Relaxed structures: I41/amd Sn(101) on Fm-3m Ag(111)

3 cells of Sn(101) on 8 of Ag(111), with [010] along [10-1]; the film is strained by +0.3% and −1.1% in the plane and +0.5% along its normal. The learned potential PET-MAD placed the film on the substrate, for up to three pairs of terminations. DFT then relaxed up to 6 Å on each side of the interface, with the rest of the substrate held and the rest of the film rigid, and the same atoms of each slab alone.

The interface (Ag40Sn30), relaxed in r2SCAN+rVV10:
70
Lattice="-5.7737 0 0 2.8869 -10.0004 0 0 0 38.4" pbc="T T F"
Ag -2.886 -8.335 7.463
Ag 0.001 -8.335 7.463
Ag -1.442 -5.835 7.463
Ag 1.445 -5.835 7.463
Ag -2.886 -3.334 7.463
Ag 0.001 -3.334 7.463
Ag -4.329 -0.834 7.463
Ag -1.442 -0.834 7.463
Ag -1.442 -7.504 9.822
Ag 1.445 -7.504 9.822
Ag -2.886 -5.004 9.822
Ag 0.001 -5.004 9.822
Ag -4.329 -2.504 9.822
Ag -1.442 -2.504 9.822
Ag -2.886 -0.004 9.822
Ag 0.001 -0.004 9.822
Ag -1.443 -9.167 12.172
Ag 1.443 -9.167 12.172
Ag -2.887 -6.667 12.172
Ag 0 -6.667 12.172
Ag -4.33 -4.167 12.172
Ag -1.443 -4.167 12.172
Ag -2.887 -1.667 12.172
Ag 0 -1.667 12.172
Ag -2.868 -8.332 14.5
Ag -0.014 -8.331 14.498
Ag 1.446 -5.811 14.527
Ag -2.899 -3.338 14.527
Ag 0.016 -3.337 14.525
Ag -4.328 -0.851 14.543
Ag -1.44 -0.823 14.5
Ag -1.442 -5.825 14.553
Ag 1.441 -7.511 16.755
Ag -1.442 -2.479 16.781
Ag 0.023 -9.988 16.863
Ag 2.872 -9.989 16.861
Ag -1.443 -7.491 16.899
Ag -2.889 -5 16.956
Ag -0.002 -5 16.953
Ag -4.328 -2.494 16.974
Sn -1.429 -3.738 19.296
Sn -4.318 -0.332 19.29
Sn 1.501 -6.905 19.401
Sn -1.424 -0.777 19.474
Sn -4.312 -4.001 19.616
Sn -1.38 -7.43 19.812
Sn 1.46 -8.747 21.862
Sn -4.311 -1.974 21.878
Sn -1.429 -5.272 21.957
Sn -1.428 -8.978 22.639
Sn 1.46 -5.697 22.634
Sn -1.419 -2.281 22.627
Sn -1.467 -6.768 24.731
Sn -4.354 -3.434 24.731
Sn -1.467 -0.101 24.731
Sn 1.42 -7.166 25.462
Sn -1.466 -3.833 25.462
Sn -4.353 -0.499 25.462
Sn -1.471 -8.277 27.549
Sn 1.416 -4.944 27.549
Sn -1.471 -1.61 27.549
Sn 1.418 -8.676 28.286
Sn -1.468 -5.343 28.286
Sn -4.355 -2.009 28.286
Sn -1.472 -9.688 30.288
Sn 1.415 -6.354 30.288
Sn -1.472 -3.021 30.288
Sn -1.473 -6.808 30.977
Sn -4.36 -3.474 30.977
Sn -1.473 -0.141 30.977

The strained slab of I41/amd Sn(101) alone (Sn30), relaxed in r2SCAN+rVV10:
30
Lattice="-5.7737 0 0 2.8869 -10.0004 0 0 0 25.6" pbc="T T F"
Sn 1.519 -7.048 6.993
Sn -1.368 -3.713 7.008
Sn -4.254 -0.352 7.037
Sn -1.356 -0.817 7.549
Sn -1.357 -7.458 7.553
Sn -4.243 -4.158 7.562
Sn 1.502 -8.661 9.612
Sn -1.386 -5.32 9.63
Sn -4.272 -2.002 9.626
Sn -1.38 -8.999 10.282
Sn 1.507 -5.667 10.289
Sn -1.38 -2.324 10.286
Sn -1.423 -6.805 12.452
Sn -4.31 -3.472 12.452
Sn -1.423 -0.138 12.452
Sn 1.464 -7.203 13.183
Sn -1.423 -3.87 13.183
Sn -4.31 -0.536 13.183
Sn -1.428 -8.315 15.27
Sn -4.315 -4.981 15.27
Sn -1.428 -1.648 15.27
Sn 1.462 -8.713 16.007
Sn -1.425 -5.38 16.007
Sn -4.312 -2.046 16.007
Sn -1.429 -9.725 18.009
Sn 1.458 -6.391 18.009
Sn -1.429 -3.058 18.009
Sn -1.43 -6.845 18.698
Sn -4.317 -3.512 18.698
Sn -1.43 -0.178 18.698
